Relaxed structures from a DFT study of these cases:
- the reaction O-H* + MoOCl4 → O-MoOCl3* + HCl at a full inhibitor layer of bis(dimethylamino)dimethylsilane (bound by SiMe2(NMe2)2 + H* → SiC4H12N* + C2H7N; 1.8 per nm²), less one molecule per cell, on amorphous Al2O3 with 7.2 OH per nm²
- MoOCl4 adsorbed on a full inhibitor layer of bis(dimethylamino)dimethylsilane (bound by SiMe2(NMe2)2 + H* → SiC4H12N* + C2H7N; 1.8 per nm²), less one molecule per cell, on amorphous Al2O3 with 7.2 OH per nm²
- the reaction O-[C4H12NSi]* + MoOCl4 → O-MoOCl3* + [C4H12NSi]Cl at a full inhibitor layer of bis(dimethylamino)dimethylsilane (bound by SiMe2(NMe2)2 + H* → SiC4H12N* + C2H7N; 1.8 per nm²), less one molecule per cell, on amorphous Al2O3 with 7.2 OH per nm²
- MoOCl4 adsorbed on a full inhibitor layer of bis(dimethylamino)dimethylsilane (bound by SiMe2(NMe2)2 + H* → SiC4H12N* + C2H7N; 1.8 per nm²) on amorphous Al2O3 with 7.2 OH per nm²
- the reaction O-H* + MoOCl4 → O-MoOCl3* + HCl at a full inhibitor layer of bis(dimethylamino)dimethylsilane (bound by SiMe2(NMe2)2 + H* → SiC4H12N* + C2H7N; 1.8 per nm²) on amorphous Al2O3 with 7.2 OH per nm²
- the reaction O-[C4H12NSi]* + MoOCl4 → O-MoCl4(O[C4H12NSi])* at a full inhibitor layer of bis(dimethylamino)dimethylsilane (bound by SiMe2(NMe2)2 + H* → SiC4H12N* + C2H7N; 1.8 per nm²) on amorphous Al2O3 with 7.2 OH per nm²

They can include metastable forms and reference structures, such as a clean host or a free molecule. Learned potentials proposed many of the starting structures, and made any amorphous part.

A slab (Al36C4Cl3H24MoNO62Si), relaxed in r2SCAN+rVV10 with the first 52 atoms held:
132
Lattice="10.3634 0 0 -0.0736 10.699 0 0 0 27.5" pbc="T T F"
H 0.559 4.656 6
H 9.607 0.713 6.199
H 5.632 10.403 6.731
O 0.467 5.129 6.829
O 9.748 10.666 6.761
H 9.216 6.821 7.071
O 5.081 10.394 7.52
H 5.85 3.325 7.611
H 1.074 0.032 7.696
O 8.667 6.339 7.703
O 9.895 2.857 7.856
O 7.309 9.059 7.923
O 7.394 1.112 8.008
O 5.21 2.731 8.013
O 2.407 3.369 8.13
Al 9.449 4.684 8.081
Al 1.776 5.05 8.104
O 2.843 6.349 8.106
Al 8.641 10.293 8.097
O 1.708 0.529 8.281
Al 1.059 2.227 8.485
Al 5.694 1.061 8.626
O 7.882 4.029 8.639
O 9.609 8.793 8.656
Al 8.473 2.212 8.85
Al 5.698 9.097 8.78
Al 8.071 7.672 8.858
O 3.776 9.044 9.201
Al 3.864 3.176 9.336
O 0.419 4.942 9.326
O 9.387 0.712 9.424
Al 3.141 7.388 9.432
O 4.031 1.361 9.509
O 6.329 7.542 9.528
Al 2.936 10.63 9.5
O 5.972 10.427 9.972
Al 6.879 4.149 10.114
O 0.801 2.328 10.245
O 5.134 4.168 10.174
Al 10.305 8.272 10.16
O 1.593 7.613 10.329
O 9.011 7.104 10.36
O 7.605 2.534 10.503
O 2.728 4.054 10.619
Al 0.226 0.58 10.739
O 4.096 6.629 10.674
Al 0.954 4.024 10.781
O 1.936 10.629 10.955
O 7.274 5.504 11.122
Al 5.875 6.843 11.183
O 9.971 9.604 11.252
Al 4.009 4.947 11.604
Al 5.889 10.123 11.644
Al 8.892 5.932 11.702
O 10.062 4.548 11.955
Al 8.014 1.8 12.084
Al 1.988 7.276 12.084
O 9.74 1.315 12.205
O 6.358 8.442 12.188
O 4.385 10.545 12.496
O 6.921 0.521 12.567
O 2.474 5.65 12.571
O 5.236 5.964 12.615
O 0.27 7.436 12.669
Al 2.548 10.379 12.7
O 4.505 3.583 12.788
Al 10.084 9.14 12.9
O 2.743 8.526 13.071
O 7.621 3.072 13.217
O 2.279 1.441 13.294
O 8.615 5.93 13.505
O 0.885 10.224 13.535
Al 0.382 1.211 13.714
Al 3.501 2.543 13.762
Al 6.009 3.32 13.81
Al 9.703 4.358 13.82
Al 7.057 8.508 13.862
O 8.805 8.625 13.959
Al 5.279 0.19 14.081
Al 2.255 5.422 14.314
Al 5.135 6.147 14.317
O 0.172 2.867 14.389
Al 9.948 7.046 14.45
O 5.036 1.893 14.49
O 0.548 5.512 14.532
O 2.593 3.721 14.768
O 6.489 7.148 14.8
O 6.575 9.973 14.791
H 1.657 3.356 14.869
O 6.031 4.715 14.916
O 3.506 6.57 14.868
O 3.785 10.023 14.917
O 9.418 0.8 14.95
Al 2.838 8.36 14.966
Al 7.633 5.642 15.101
O 0.984 8.017 15.185
O 8.641 4.177 15.35
Al 9.136 2.492 15.642
Al 8 10.628 15.677
O 8.856 6.751 15.927
H 3.72 10.409 15.884
H 0.955 8.01 16.154
O 7.595 1.599 16.255
H 8.572 7.577 16.37
H 2.335 1.762 16.655
O 2.885 8.394 16.741
H 1.54 0.176 16.782
O 8.344 9.394 16.84
H 7.079 1.942 16.993
C 2.251 0.854 17.264
H 4.64 2.017 17.299
O 9.962 2.666 17.255
N 3.562 0.21 17.394
H 5.878 8.89 17.642
Cl 1.619 4.815 17.686
H 8.772 9.566 17.679
C 4.536 1.146 17.956
Si 3.439 9.224 18
H 5.506 0.658 18.055
H 1.836 1.158 18.233
Mo 9.974 3.969 18.486
C 5.169 8.732 18.46
Cl 7.601 3.765 18.567
H 5.174 7.662 18.688
H 4.237 1.512 18.946
Cl 9.517 6.166 19.123
H 1.25 9.356 19.155
H 5.545 9.252 19.344
C 2.269 9.082 19.438
H 2.236 8.05 19.795
O 0.078 3.225 19.894
H 2.565 9.717 20.277

A slab (Al36C4H25NO61Si), relaxed in r2SCAN+rVV10 with the first 52 atoms held:
128
Lattice="10.3634 0 0 -0.0736 10.699 0 0 0 27.5" pbc="T T F"
H 0.559 4.656 6
H 9.607 0.713 6.199
H 5.632 10.403 6.731
O 0.467 5.129 6.829
O 9.748 10.666 6.761
H 9.216 6.821 7.071
O 5.081 10.394 7.52
H 5.85 3.325 7.611
H 1.074 0.032 7.696
O 8.667 6.339 7.703
O 9.895 2.857 7.856
O 7.309 9.059 7.923
O 7.394 1.112 8.008
O 5.21 2.731 8.013
O 2.407 3.369 8.13
Al 9.449 4.684 8.081
Al 1.776 5.05 8.104
O 2.843 6.349 8.106
Al 8.641 10.293 8.097
O 1.708 0.529 8.281
Al 1.059 2.227 8.485
Al 5.694 1.061 8.626
O 7.882 4.029 8.639
O 9.609 8.793 8.656
Al 8.473 2.212 8.85
Al 5.698 9.097 8.78
Al 8.071 7.672 8.858
O 3.776 9.044 9.201
Al 3.864 3.176 9.336
O 0.419 4.942 9.326
O 9.387 0.712 9.424
Al 3.141 7.388 9.432
O 4.031 1.361 9.509
O 6.329 7.542 9.528
Al 2.936 10.63 9.5
O 5.972 10.427 9.972
Al 6.879 4.149 10.114
O 0.801 2.328 10.245
O 5.134 4.168 10.174
Al 10.305 8.272 10.16
O 1.593 7.613 10.329
O 9.011 7.104 10.36
O 7.605 2.534 10.503
O 2.728 4.054 10.619
Al 0.226 0.58 10.739
O 4.096 6.629 10.674
Al 0.954 4.024 10.781
O 1.936 10.629 10.955
O 7.274 5.504 11.122
Al 5.875 6.843 11.183
O 9.971 9.604 11.252
Al 4.009 4.947 11.604
Al 5.897 10.125 11.642
Al 8.891 5.933 11.698
O 10.052 4.545 11.951
Al 8.021 1.814 12.085
Al 1.984 7.268 12.086
O 9.75 1.33 12.217
O 6.366 8.442 12.185
O 4.391 10.533 12.488
O 6.918 0.539 12.568
O 2.472 5.647 12.569
O 5.237 5.964 12.619
O 0.258 7.424 12.663
Al 2.554 10.385 12.7
O 4.515 3.56 12.766
Al 10.085 9.127 12.897
O 2.729 8.531 13.066
O 7.633 3.115 13.185
O 2.301 1.425 13.326
O 8.606 5.928 13.507
O 0.874 10.218 13.538
Al 0.402 1.2 13.717
Al 3.483 2.592 13.824
Al 6.009 3.32 13.781
Al 9.669 4.359 13.806
Al 7.051 8.499 13.861
O 8.8 8.626 13.96
Al 5.287 0.204 14.06
O 0.294 2.911 14.347
Al 2.264 5.367 14.318
Al 5.121 6.136 14.322
O 5.053 1.898 14.5
O 0.539 5.505 14.531
Al 9.952 7.035 14.451
H 1.232 3.253 14.664
O 2.622 3.744 14.798
O 6.484 7.139 14.804
O 6.582 9.976 14.776
O 9.416 0.907 14.95
O 6.039 4.706 14.916
O 3.494 6.581 14.867
O 3.816 9.991 14.909
Al 2.831 8.348 14.956
Al 7.634 5.628 15.088
O 0.968 8.03 15.17
O 8.649 4.143 15.341
Al 8.014 10.655 15.621
Al 9.143 2.512 15.85
O 8.848 6.742 15.938
H 3.778 10.37 15.865
H 0.92 8.104 16.133
O 7.562 1.576 16.281
H 8.553 7.588 16.333
H 2.475 1.769 16.639
O 2.838 8.417 16.745
H 1.642 0.212 16.776
H 6.83 1.822 16.846
O 8.402 9.433 16.794
C 2.365 0.874 17.26
O 10.079 2.49 17.293
N 3.657 0.192 17.414
H 4.76 1.976 17.355
H 5.901 8.805 17.539
H 0.062 3.313 17.634
H 8.923 9.675 17.561
C 4.647 1.09 17.993
Si 3.484 9.208 17.981
H 5.608 0.579 18.086
H 1.937 1.193 18.217
C 5.21 8.634 18.369
H 5.178 7.556 18.55
H 4.357 1.445 18.993
H 5.632 9.1 19.263
H 1.367 9.421 19.254
C 2.384 9.092 19.48
H 2.325 8.061 19.837
H 2.755 9.705 20.306

A slab (Al36C4Cl4H25MoNO62Si), relaxed in r2SCAN+rVV10 with the first 52 atoms held:
134
Lattice="10.3634 0 0 -0.0736 10.699 0 0 0 27.5" pbc="T T F"
H 0.559 4.656 6
H 9.607 0.713 6.199
H 5.632 10.403 6.731
O 0.467 5.129 6.829
O 9.748 10.666 6.761
H 9.216 6.821 7.071
O 5.081 10.394 7.52
H 5.85 3.325 7.611
H 1.074 0.032 7.696
O 8.667 6.339 7.703
O 9.895 2.857 7.856
O 7.309 9.059 7.923
O 7.394 1.112 8.008
O 5.21 2.731 8.013
O 2.407 3.369 8.13
Al 9.449 4.684 8.081
Al 1.776 5.05 8.104
O 2.843 6.349 8.106
Al 8.641 10.293 8.097
O 1.708 0.529 8.281
Al 1.059 2.227 8.485
Al 5.694 1.061 8.626
O 7.882 4.029 8.639
O 9.609 8.793 8.656
Al 8.473 2.212 8.85
Al 5.698 9.097 8.78
Al 8.071 7.672 8.858
O 3.776 9.044 9.201
Al 3.864 3.176 9.336
O 0.419 4.942 9.326
O 9.387 0.712 9.424
Al 3.141 7.388 9.432
O 4.031 1.361 9.509
O 6.329 7.542 9.528
Al 2.936 10.63 9.5
O 5.972 10.427 9.972
Al 6.879 4.149 10.114
O 0.801 2.328 10.245
O 5.134 4.168 10.174
Al 10.305 8.272 10.16
O 1.593 7.613 10.329
O 9.011 7.104 10.36
O 7.605 2.534 10.503
O 2.728 4.054 10.619
Al 0.226 0.58 10.739
O 4.096 6.629 10.674
Al 0.954 4.024 10.781
O 1.936 10.629 10.955
O 7.274 5.504 11.122
Al 5.875 6.843 11.183
O 9.971 9.604 11.252
Al 4.009 4.947 11.604
Al 8.883 5.929 11.693
Al 5.925 10.138 11.676
O 10.055 4.552 11.948
Al 8.068 1.794 12.061
Al 1.982 7.267 12.091
O 9.808 1.356 12.206
O 6.338 8.421 12.185
O 7.144 0.407 12.479
O 2.469 5.648 12.572
O 5.233 5.943 12.607
O 4.419 10.496 12.632
O 4.552 3.522 12.739
O 0.268 7.455 12.689
Al 2.53 10.374 12.684
Al 10.052 9.147 12.895
O 2.726 8.535 13.093
O 7.64 3.062 13.186
O 2.323 1.387 13.34
O 8.611 5.936 13.497
O 0.864 10.213 13.541
Al 0.408 1.204 13.716
Al 3.506 2.572 13.777
Al 6.027 3.275 13.785
Al 9.684 4.374 13.801
Al 7.034 8.514 13.848
O 8.783 8.645 13.967
Al 5.113 0.11 14.286
O 0.309 2.919 14.332
Al 2.264 5.355 14.331
Al 5.141 6.117 14.307
O 5.037 1.855 14.517
O 0.545 5.53 14.522
Al 9.945 7.051 14.451
H 1.259 3.255 14.633
O 2.634 3.724 14.72
O 3.508 6.591 14.813
O 6.483 7.14 14.783
O 6.533 9.981 14.793
O 9.422 0.92 14.94
O 6.051 4.686 14.893
Al 2.795 8.287 14.95
Al 7.634 5.63 15.085
O 0.973 8.062 15.248
O 3.696 9.907 15.189
O 8.658 4.15 15.319
Al 8.013 10.663 15.6
Al 9.17 2.529 15.836
O 8.842 6.748 15.919
H 3.504 10.288 16.148
H 0.768 8.115 16.199
O 7.582 1.596 16.279
H 2.727 2.016 16.317
H 8.556 7.586 16.339
H 1.243 0.145 16.583
O 8.449 9.427 16.736
H 6.925 1.87 16.919
O 2.944 8.028 16.892
O 2.269 5.376 16.967
H 4.321 2.035 17.075
C 3.271 1.777 17.23
O 10.122 2.56 17.265
N 3.111 0.34 17.535
H 5.595 9.251 17.503
H 9.008 9.617 17.492
C 1.669 0.033 17.587
H 0.064 3.41 17.586
H 1.438 9.714 17.929
H 6.385 0.106 17.956
H 2.856 2.417 18.017
Mo 2.718 6.633 17.973
Cl 5.03 6.289 18.08
H 1.128 0.73 18.234
C 5.687 9.981 18.308
Cl 0.512 7.386 18.438
Si 4.051 10.581 18.912
H 6.235 9.503 19.122
H 4.797 2.117 19.748
Cl 3.158 9.002 19.928
Cl 2.622 5.669 20.103
C 4.269 1.252 20.153
H 3.289 1.591 20.495
H 4.823 0.897 21.024

A slab (Al36Cl3H13MoO62), relaxed in r2SCAN+rVV10 with the first 52 atoms held:
115
Lattice="10.3634 0 0 -0.0736 10.699 0 0 0 27.5" pbc="T T F"
H 0.559 4.656 6
H 9.607 0.713 6.199
H 5.632 10.403 6.731
O 0.467 5.129 6.829
O 9.748 10.666 6.761
H 9.216 6.821 7.071
O 5.081 10.394 7.52
H 5.85 3.325 7.611
H 1.074 0.032 7.696
O 8.667 6.339 7.703
O 9.895 2.857 7.856
O 7.309 9.059 7.923
O 7.394 1.112 8.008
O 5.21 2.731 8.013
O 2.407 3.369 8.13
Al 9.449 4.684 8.081
Al 1.776 5.05 8.104
O 2.843 6.349 8.106
Al 8.641 10.293 8.097
O 1.708 0.529 8.281
Al 1.059 2.227 8.485
Al 5.694 1.061 8.626
O 7.882 4.029 8.639
O 9.609 8.793 8.656
Al 8.473 2.212 8.85
Al 5.698 9.097 8.78
Al 8.071 7.672 8.858
O 3.776 9.044 9.201
Al 3.864 3.176 9.336
O 0.419 4.942 9.326
O 9.387 0.712 9.424
Al 3.141 7.388 9.432
O 4.031 1.361 9.509
O 6.329 7.542 9.528
Al 2.936 10.63 9.5
O 5.972 10.427 9.972
Al 6.879 4.149 10.114
O 0.801 2.328 10.245
O 5.134 4.168 10.174
Al 10.305 8.272 10.16
O 1.593 7.613 10.329
O 9.011 7.104 10.36
O 7.605 2.534 10.503
O 2.728 4.054 10.619
Al 0.226 0.58 10.739
O 4.096 6.629 10.674
Al 0.954 4.024 10.781
O 1.936 10.629 10.955
O 7.274 5.504 11.122
Al 5.875 6.843 11.183
O 9.971 9.604 11.252
Al 4.009 4.947 11.604
Al 5.885 10.115 11.641
Al 8.886 5.93 11.704
O 10.061 4.555 11.952
Al 8.012 1.818 12.092
Al 1.995 7.262 12.079
O 9.74 1.321 12.211
O 6.381 8.454 12.197
O 4.389 10.524 12.521
O 6.876 0.553 12.58
O 2.482 5.648 12.574
O 5.238 5.972 12.617
O 0.293 7.442 12.683
Al 2.549 10.413 12.676
O 4.522 3.565 12.767
Al 10.101 9.136 12.896
O 2.741 8.548 13.042
O 7.624 3.117 13.179
O 2.32 1.427 13.326
O 8.628 5.937 13.512
O 0.885 10.233 13.536
Al 0.393 1.214 13.718
Al 3.5 2.592 13.832
Al 6.015 3.338 13.79
Al 9.698 4.383 13.819
Al 7.085 8.52 13.882
Al 5.383 0.245 14.03
O 8.834 8.627 13.963
O 0.322 2.929 14.316
Al 2.282 5.358 14.33
Al 5.156 6.146 14.325
O 5.07 1.905 14.502
O 0.566 5.535 14.538
Al 9.981 7.061 14.472
H 1.261 3.254 14.652
O 2.641 3.742 14.797
O 3.512 6.599 14.835
O 6.509 7.154 14.795
O 6.634 10.006 14.8
O 9.398 0.939 14.931
O 6.064 4.722 14.913
Al 2.856 8.327 14.869
O 3.894 9.921 14.958
Al 7.659 5.639 15.11
O 1.037 8.075 15.224
O 8.672 4.144 15.337
Al 8.055 10.67 15.694
Al 9.184 2.528 15.883
O 8.876 6.756 15.936
H 3.929 10.107 15.907
H 0.832 8.26 16.162
O 7.627 1.579 16.403
H 8.59 7.591 16.369
O 3.125 8.36 16.764
O 8.46 9.405 16.794
H 7.112 1.763 17.19
O 10.196 2.484 17.256
O 2.256 5.746 17.43
H 9.085 9.546 17.509
H 0.321 3.248 17.561
Cl 5.159 6.549 17.985
Mo 2.911 7.152 18.048
Cl 0.781 8.204 18.435
Cl 3.092 7.209 20.335
